Relaxed structures from a DFT study of randomly placed Ge atoms on Si sites in WSi2 (I4/mmm); 12.2 per 100 lattice sites, or 18% of the Si sites

They can include metastable forms, forms that only their symmetry keeps from distorting, and reference structures, such as a clean host or a free molecule. Many lattices were held, and may come from another functional. Learned potentials proposed many of the starting structures, and made any amorphous part.

A periodic cell (23 Ge, 103 Si and 63 W atoms), relaxed in PBEsol with the lattice free:
189
Lattice="-11.2815 4.8333 3.9399 6.4476 9.6683 7.8807 1.6118 8.0587 -11.8232" pbc="T T T"
Ge 1.615 8.055 -9.194
Si -1.638 11.262 -9.18
Si 1.618 11.245 -9.144
W -3.242 9.655 -7.865
W 0.012 9.682 -7.864
W 0.006 12.905 -7.863
W -0.005 6.439 -7.846
W 3.216 12.902 -7.848
Si -1.613 8.058 -6.55
Si 1.621 8.058 -6.558
Si -8.014 11.287 -6.608
Si -4.836 11.283 -6.561
Ge -1.615 11.283 -6.555
Si 1.611 11.283 -6.568
Si 3.218 12.888 -5.264
Si 3.24 16.09 -5.257
Si 0.001 6.447 -5.243
Si -3.22 6.455 -5.239
Si -6.445 9.673 -5.24
Si -3.247 9.652 -5.244
Si 0.019 9.652 -5.23
Si 3.227 9.666 -5.248
Si -6.443 12.899 -5.235
Si -3.241 12.909 -5.228
Si 0.014 12.906 -5.238
Ge -6.424 16.099 -5.248
Si -3.224 16.112 -5.244
Si -0.027 16.095 -5.24
W -1.625 4.851 -3.972
W -4.846 11.292 -3.951
W 1.6 11.266 -3.952
W 1.583 14.507 -3.986
W 4.849 14.51 -3.974
W -4.852 8.055 -3.947
W -1.601 8.053 -3.947
W 1.619 8.058 -3.944
W -8.025 11.286 -3.918
W -1.608 11.289 -3.925
W -8.05 14.5 -3.916
W -4.818 14.49 -3.93
W -1.617 14.502 -3.943
W -4.817 17.731 -3.937
W 1.594 17.738 -3.924
Si -3.248 6.477 -2.652
Si 0.021 6.467 -2.661
Si 3.222 9.664 -2.655
Si -0.021 12.867 -2.66
Si -0.024 16.137 -2.656
Si 6.436 16.098 -2.692
Ge 0.021 3.216 -2.625
Si -9.657 9.679 -2.617
Si -6.444 9.673 -2.638
Ge -3.225 9.673 -2.618
Si -0.007 9.668 -2.644
Si -6.441 12.897 -2.635
Si -3.224 12.883 -2.638
Ge 3.24 12.875 -2.642
Si -6.445 16.11 -2.622
Si -3.222 16.109 -2.644
Ge 3.218 16.115 -2.645
Si -4.841 4.839 -1.299
Ge -1.637 4.855 -1.326
Si 1.64 4.858 -1.313
Si -4.86 8.047 -1.288
Si -1.599 8.044 -1.295
Si -8.048 8.063 -1.299
Si 1.618 8.06 -1.332
Si 4.838 11.231 -1.305
Si -8.048 11.285 -1.304
Si -4.857 11.298 -1.294
Si -1.6 11.295 -1.296
Si 1.592 11.257 -1.305
Si -4.829 14.497 -1.311
Si -1.616 14.499 -1.329
Ge 1.57 14.501 -1.304
Si 4.852 14.525 -1.251
Si -4.828 17.725 -1.333
Si -1.618 17.725 -1.308
Si 1.592 17.745 -1.285
Ge 4.86 17.748 -1.3
Si -1.61 20.945 -1.309
W 3.225 9.661 -0.053
W -3.251 3.206 0.004
W 0.019 3.191 0.019
W -6.436 6.458 0.013
W -3.253 6.478 -0.001
W -0.001 6.469 -0.031
W -9.648 9.689 -0.01
W -6.441 9.67 -0.004
W -3.232 9.666 0.025
W -0.016 9.676 -0.011
W -6.442 12.889 -0.005
W -3.238 12.874 -0.017
W -0.005 12.866 -0.028
W 3.219 12.897 0.021
W 6.454 12.898 0.022
W -6.442 16.085 -0.029
W -3.223 16.117 -0.032
W -0.004 16.14 -0.003
W 3.221 16.12 0.047
W -3.205 19.347 -0.039
W -0.013 19.327 0.011
Si -1.606 1.651 1.276
Ge -1.612 4.836 1.332
Si -8.073 4.851 1.307
Si -4.821 4.857 1.288
Ge 1.597 4.852 1.308
Ge 1.597 8.035 1.301
Si -8.05 8.062 1.298
Si -4.84 8.066 1.308
Si -1.624 8.057 1.298
Si -8.042 11.285 1.295
Si -4.837 11.274 1.298
Si -1.643 11.258 1.287
Si 1.615 11.275 1.267
Ge 4.84 11.314 1.305
Si -4.828 14.495 1.284
Ge -1.629 14.514 1.297
Si 1.63 14.529 1.314
Si 4.831 14.51 1.316
Ge -4.846 17.709 1.296
Si -1.596 17.711 1.287
Si 1.604 17.726 1.307
Ge -6.449 3.225 2.625
Si -9.645 6.433 2.646
Si -6.443 6.452 2.632
Si -6.444 9.665 2.627
Si -3.229 9.662 2.638
Si -0.024 9.683 2.634
Ge 3.232 9.66 2.644
Si -6.439 12.89 2.618
Si -3.24 12.872 2.635
Ge 0.009 12.875 2.629
Si 6.469 12.924 2.641
Si 0.014 16.132 2.65
Ge -3.195 19.361 2.632
Si 3.264 6.438 2.669
Si -3.248 6.468 2.652
Si -0.024 6.465 2.685
Si 3.205 12.915 2.655
Si -3.221 16.116 2.659
W -4.835 4.859 3.938
W -1.634 8.049 3.931
W -8.039 8.051 3.902
W -4.839 8.062 3.945
W -8.025 11.277 3.914
W -4.833 11.275 3.933
W -1.641 11.275 3.938
W 1.622 11.282 3.946
W -4.818 14.485 3.9
W -1.622 14.513 3.947
W -1.595 17.719 3.949
W -8.065 4.848 3.953
W 1.612 8.031 3.964
W 4.827 11.293 3.978
W 1.617 14.52 3.957
Si -9.665 6.446 5.22
Si -6.425 6.428 5.228
Si -3.228 6.441 5.244
Si 3.227 6.438 5.247
Si -6.424 9.681 5.223
Si -3.229 9.664 5.242
Si -6.438 12.855 5.206
Si -3.22 12.854 5.214
Si 0.017 12.871 5.248
Si 3.206 12.876 5.232
Si 0.012 16.13 5.236
Si -3.214 16.152 5.224
Si -0.005 6.443 5.251
Ge -0.007 9.663 5.262
Si 3.228 9.664 5.261
Si 4.846 8.05 6.561
Si -4.83 11.274 6.583
Si -1.632 11.294 6.591
Si 1.625 11.292 6.584
Si 4.822 11.265 6.585
Ge -4.811 14.485 6.576
Ge -1.609 14.503 6.565
W 3.237 9.677 7.845
W -3.228 9.662 7.873
W -6.438 12.866 7.895
W -3.219 12.864 7.906
W 0.009 12.879 7.863
W -3.205 16.129 7.886
Si -4.828 11.275 9.185
Si -1.631 11.256 9.177
Si 1.602 11.271 9.158
Si -4.831 14.507 9.201
W -4.832 14.496 11.795

A periodic cell (23 Ge, 103 Si and 63 W atoms), relaxed in PBEsol with the lattice free:
189
Lattice="-11.2841 4.835 3.9386 6.4477 9.6657 7.8814 -1.6149 8.0569 -11.8223" pbc="T T T"
Si -1.634 8.072 -9.168
Si -8.064 11.284 -9.183
Si -4.851 11.252 -9.173
Si -1.587 11.26 -9.175
W -6.47 9.694 -7.876
W -3.2 9.694 -7.878
W -0.018 9.65 -7.893
W -3.226 12.886 -7.864
Si -1.633 8.037 -6.584
Si -8.08 11.265 -6.588
Si -4.816 11.256 -6.586
Si -1.628 11.299 -6.587
Ge -4.836 8.056 -6.542
Ge -11.291 11.275 -6.545
Ge -0.002 9.666 -5.257
Ge -6.445 12.884 -5.258
Ge -9.682 16.114 -5.254
Si -3.208 6.42 -5.228
Si -0.027 6.464 -5.225
Si -9.655 9.643 -5.243
Si -6.469 9.683 -5.228
Si -3.202 9.68 -5.223
Si -9.666 12.903 -5.226
Si -3.227 12.884 -5.241
Si -0.001 12.89 -5.243
Si 3.212 16.113 -5.244
W 1.614 14.492 -3.952
W -1.613 4.829 -3.936
W -8.051 8.04 -3.949
W -1.626 8.048 -3.927
W -4.833 8.055 -3.915
W -11.301 11.289 -3.918
W -8.065 11.274 -3.941
W -4.824 11.258 -3.931
W -1.619 11.283 -3.928
W 1.617 11.288 -3.927
W -8.09 14.475 -3.913
W -4.81 14.475 -3.941
W -1.611 14.473 -3.95
Si -6.456 6.46 -2.654
Si -3.221 12.846 -2.656
Si 0.001 12.85 -2.657
Si -3.206 16.132 -2.66
Si -0.021 16.132 -2.662
Si 3.255 16.108 -2.661
Si 0.002 3.223 -2.637
Si -0.007 6.447 -2.635
Si -3.207 6.466 -2.647
Ge -9.68 9.665 -2.617
Si -6.448 9.663 -2.642
Si -3.224 9.662 -2.631
Si -0.004 9.665 -2.617
Si -9.666 12.861 -2.644
Si -6.467 12.87 -2.629
Si 3.236 12.864 -2.632
Si -9.659 16.133 -2.631
Ge -6.484 16.113 -2.624
Ge -4.831 4.835 -1.329
Si -1.613 4.832 -1.321
Si -11.302 8.04 -1.29
Si -8.043 8.036 -1.318
Si -4.836 8.059 -1.312
Si -1.612 8.06 -1.304
Si 1.605 8.064 -1.305
Si -8.049 11.288 -1.288
Si -4.837 11.27 -1.318
Si -1.611 11.276 -1.295
Si 1.614 11.275 -1.294
Si -8.087 14.475 -1.279
Ge -4.816 14.482 -1.293
Ge -1.611 14.494 -1.311
Ge 1.607 14.497 -1.31
Si -8.086 17.747 -1.281
Ge -4.823 17.742 -1.296
Si -1.609 17.729 -1.287
Ge 1.614 17.724 -1.323
W -0.028 0.022 -0.004
W -3.219 3.196 -0.006
W 0.013 3.217 -0.013
W -9.69 6.43 -0.019
W -6.447 6.445 -0.032
W -3.218 6.464 -0.007
W 0.002 6.46 -0.013
W -9.696 9.684 0.016
W -6.452 9.668 -0.047
W -3.206 9.659 -0.012
W 0 9.669 0
W 3.216 9.668 -0.02
W -9.674 12.879 0.014
W -6.475 12.887 0.008
W -3.206 12.874 0.017
W 0 12.861 0.023
W 3.231 12.87 0.022
W -6.473 16.106 0.05
W -3.215 16.123 0.041
W -0.023 16.111 0.024
W 3.257 16.095 0.013
W -6.488 19.321 0.013
W -3.192 19.326 0.016
Si -1.593 1.636 1.29
Si -8.06 4.837 1.267
Si -4.807 4.809 1.297
Ge -1.61 4.834 1.316
Si 1.59 4.853 1.292
Si 1.591 8.047 1.286
Ge -8.104 8.057 1.292
Si -4.8 8.063 1.261
Si -1.608 8.058 1.295
Si -8.087 11.297 1.293
Ge -4.819 11.298 1.309
Si -1.609 11.276 1.305
Si 1.591 11.296 1.296
Si -8.068 14.503 1.309
Si -4.837 14.504 1.327
Si -1.611 14.498 1.325
Si 1.613 14.498 1.319
Si 4.839 14.493 1.308
Si -4.842 17.717 1.328
Si -1.608 17.717 1.31
Si -9.692 6.425 2.646
Ge -6.427 6.436 2.62
Si -3.237 6.466 2.637
Si 0.013 6.469 2.644
Si 3.211 6.459 2.637
Si -9.699 9.695 2.65
Ge -6.452 9.669 2.638
Si -3.199 9.651 2.641
Si 0.002 9.671 2.631
Ge 3.219 9.671 2.618
Si 0.002 12.893 2.638
Si 3.222 12.89 2.637
Si -6.454 16.104 2.644
Si -3.224 16.112 2.644
Si -6.476 12.914 2.651
Si -3.202 12.912 2.653
Si -0.017 16.09 2.652
Si -6.472 19.308 2.659
W -8.051 4.843 3.946
W -4.815 4.818 3.918
W 1.597 4.844 3.949
W -4.81 8.063 3.932
W -1.604 8.061 3.909
W 1.596 8.052 3.922
W -8.077 11.299 3.949
W -1.611 11.282 3.934
W 1.6 11.295 3.949
W 4.846 11.291 3.944
W -4.839 14.499 3.944
W -1.612 14.496 3.948
W 1.614 14.497 3.913
W -4.847 17.712 3.935
W -8.09 8.062 3.957
W -4.825 11.299 3.97
Si -9.691 6.423 5.23
Si -6.468 6.43 5.221
Si -3.197 6.423 5.203
Si -0.001 6.406 5.222
Si 3.234 6.435 5.231
Si -6.456 9.716 5.24
Si -3.222 9.715 5.219
Si 0.002 9.709 5.214
Si 3.242 9.69 5.245
Si -6.433 12.876 5.232
Si -3.225 12.896 5.245
Si -0.018 12.876 5.23
Si 3.242 12.869 5.227
Si -6.433 16.126 5.23
Si -3.228 16.108 5.239
Ge -4.828 8.056 6.553
Ge -1.608 8.061 6.555
Ge 1.611 8.055 6.554
Si -4.833 11.291 6.578
Si -1.617 11.291 6.573
Si 1.617 11.285 6.576
Si 4.841 11.282 6.575
Si -4.839 14.497 6.571
Si -1.614 14.504 6.57
W -6.465 9.708 7.884
W -3.211 9.712 7.866
W 0.005 9.697 7.894
W 3.237 9.681 7.862
W -6.442 12.889 7.887
W -3.227 12.896 7.852
W -0.013 12.886 7.884
Si -4.874 11.282 9.162
Si -1.573 11.285 9.162
Si 1.594 11.3 9.172
Si -4.861 14.519 9.165
Ge -3.231 12.884 10.493

A periodic cell (23 Ge, 103 Si and 63 W atoms), relaxed in PBEsol with the lattice free:
189
Lattice="-4.8333 -4.8344 11.8217 -9.6611 9.6628 -0.0002 -6.4446 -9.6665 -7.8802" pbc="T T T"
W -6.447 -9.663 -7.843
W -12.867 -3.208 -7.832
Si -8.069 -8.073 -6.584
Si -11.27 -4.828 -6.565
Si -14.493 -1.613 -6.564
Ge -6.447 -6.448 -5.257
Si -9.647 -6.427 -5.226
Si -12.885 -3.224 -5.239
Si -9.667 -3.223 -5.243
Si -16.107 -0.01 -5.236
Si -12.889 -0.014 -5.243
W -11.292 -1.635 -3.951
W -8.046 -1.631 -3.957
W -11.28 1.572 -3.973
W -11.273 -8.056 -3.935
W -8.067 -8.067 -3.924
W -14.494 -4.826 -3.936
W -11.277 -4.837 -3.937
W -8.069 -4.822 -3.934
W -4.866 -4.808 -3.923
W -17.71 -1.617 -3.938
W -14.5 -1.622 -3.938
W -14.513 1.566 -3.929
Si -12.908 -0.031 -2.652
Si -6.427 -0.019 -2.651
Si -9.685 3.231 -2.662
Si -9.647 -9.687 -2.633
Si -12.897 -6.423 -2.647
Si -9.647 -6.428 -2.647
Si -6.448 -6.448 -2.62
Si -16.099 -3.221 -2.635
Si -12.888 -3.227 -2.639
Si -9.671 -3.228 -2.643
Si -6.447 -3.224 -2.645
Si -3.228 -3.224 -2.616
Si -16.109 -0.011 -2.635
Ge -9.664 -0.045 -2.643
Ge -12.916 3.232 -2.615
Ge -11.275 -8.057 -1.316
Si -8.058 -8.06 -1.304
Si -14.491 -4.825 -1.301
Si -11.275 -4.838 -1.312
Si -8.06 -4.833 -1.318
Si -4.858 -4.813 -1.294
Si -17.708 -1.615 -1.299
Si -14.5 -1.619 -1.305
Si -11.301 -1.639 -1.292
Si -8.033 -1.641 -1.315
Si -4.832 -1.613 -1.323
Si -1.636 -1.627 -1.286
Si -14.52 1.578 -1.291
Ge -11.281 1.603 -1.296
Ge -8.037 1.63 -1.304
Si -4.825 1.609 -1.316
Ge -8.064 4.819 -1.299
Si -11.257 4.851 -1.279
W -9.653 -9.677 0.013
W -6.446 -6.453 -0.005
W -16.072 -6.416 0.001
W -12.897 -6.432 0.013
W -9.655 -6.434 -0.019
W -19.299 -3.2 0.002
W -16.101 -3.223 0.002
W -12.892 -3.227 -0.003
W -9.681 -3.239 -0.038
W -6.446 -3.247 -0.043
W -3.214 -3.234 -0.001
W -16.109 -0.012 -0.005
W -12.907 -0.021 0.003
W -9.682 -0.017 0.035
W -6.438 -0.003 -0.025
W -3.193 0.001 -0.021
W -12.902 3.228 0.035
W -9.677 3.233 0.04
W -6.422 3.241 0.019
W -9.67 6.462 0.019
Si -11.276 -11.278 1.303
Si -14.493 -8.057 1.31
Si -11.297 -8.078 1.308
Si -8.039 -8.079 1.283
Si -8.04 -4.857 1.253
Si -4.813 -4.855 1.288
Si -17.713 -4.832 1.31
Si -14.494 -4.83 1.306
Si -11.316 -4.838 1.273
Si -17.712 -1.615 1.301
Si -14.498 -1.617 1.3
Si -11.299 -1.599 1.291
Ge -8.053 -1.584 1.299
Ge -4.812 -1.594 1.311
Si -1.606 -1.609 1.308
Si -14.496 1.604 1.299
Si -11.281 1.61 1.32
Si -8.052 1.615 1.321
Ge -4.824 1.613 1.32
Si -11.271 4.831 1.311
Si -8.047 4.84 1.328
Si -12.888 -9.672 2.637
Si -9.668 -9.673 2.624
Ge -9.67 -6.45 2.617
Si -6.442 -6.45 2.627
Si -12.892 -6.449 2.639
Ge -6.442 -3.256 2.639
Si -19.309 -3.204 2.644
Si -16.107 -3.227 2.627
Si -12.894 -3.226 2.631
Ge -9.685 -3.248 2.631
Si -16.106 -0.01 2.615
Si -12.892 -0.005 2.622
Si -9.688 0.017 2.634
Si -12.881 3.219 2.614
Si -9.66 3.227 2.637
Si -6.45 3.244 2.649
Si -9.659 6.446 2.636
Si -16.079 -6.423 2.655
Si -3.198 -3.241 2.651
Si -6.453 0.021 2.685
Si -3.183 0 2.67
W -14.479 -11.265 3.944
W -11.277 -11.283 3.914
W -14.498 -8.052 3.942
W -11.295 -8.07 3.946
W -8.047 -8.072 3.913
W -17.716 -4.839 3.938
W -14.497 -4.838 3.937
W -4.827 -4.832 3.914
W -17.718 -1.618 3.912
W -14.502 -1.621 3.903
W -11.299 -1.62 3.935
W -14.507 1.596 3.901
W -11.27 1.613 3.896
W -8.038 1.63 3.938
W -11.248 4.851 3.936
W -11.306 -4.843 3.957
W -8.05 -4.849 3.975
W -8.042 -1.609 3.973
W -4.816 -1.6 3.982
Si -9.691 -9.65 5.196
Si -12.907 -9.647 5.234
Si -12.891 -6.453 5.244
Si -9.694 -6.429 5.25
Si -6.461 -6.431 5.201
Si -19.332 -3.268 5.222
Si -16.109 -3.268 5.213
Si -12.87 -3.247 5.228
Si -3.196 -3.199 5.237
Si -16.106 -0.007 5.179
Si -12.867 -0.021 5.194
Si -6.454 -0.019 5.247
Ge -12.862 3.242 5.229
Si -9.635 3.247 5.23
Si -16.108 -6.452 5.251
Si -9.667 -3.228 5.264
Si -6.462 -3.198 5.258
Ge -9.642 -0.02 5.256
Si -11.282 -8.058 6.577
Ge -8.061 -8.057 6.565
Si -14.495 -4.842 6.556
Si -11.282 -4.839 6.578
Si -8.059 -4.837 6.587
Ge -4.85 -4.81 6.569
Ge -17.724 -1.618 6.55
Ge -14.5 -1.622 6.553
Si -11.294 -1.636 6.588
Si -8.039 -1.632 6.602
Si -4.828 -1.61 6.591
Ge -14.507 1.595 6.579
Ge -11.262 1.612 6.577
Si -8.028 1.631 6.597
Si -11.245 4.857 6.6
W -9.681 -6.434 7.888
W -6.473 -6.44 7.906
W -12.863 -3.234 7.857
W -9.663 -3.226 7.882
W -6.467 -3.197 7.891
W -16.099 0.008 7.921
W -12.876 -0.028 7.876
W -9.629 -0.022 7.914
W -6.454 -0.009 7.895
W -12.868 3.237 7.927
Si -8.054 -4.833 9.186
Ge -4.835 -4.824 9.23
Si -11.229 -1.61 9.164
Si -8.051 -1.61 9.198
Si -14.509 1.638 9.197
Ge -11.242 1.627 9.222
Si -6.462 -3.199 10.531
Si -9.636 -0.018 10.547
Si -12.881 3.221 10.56
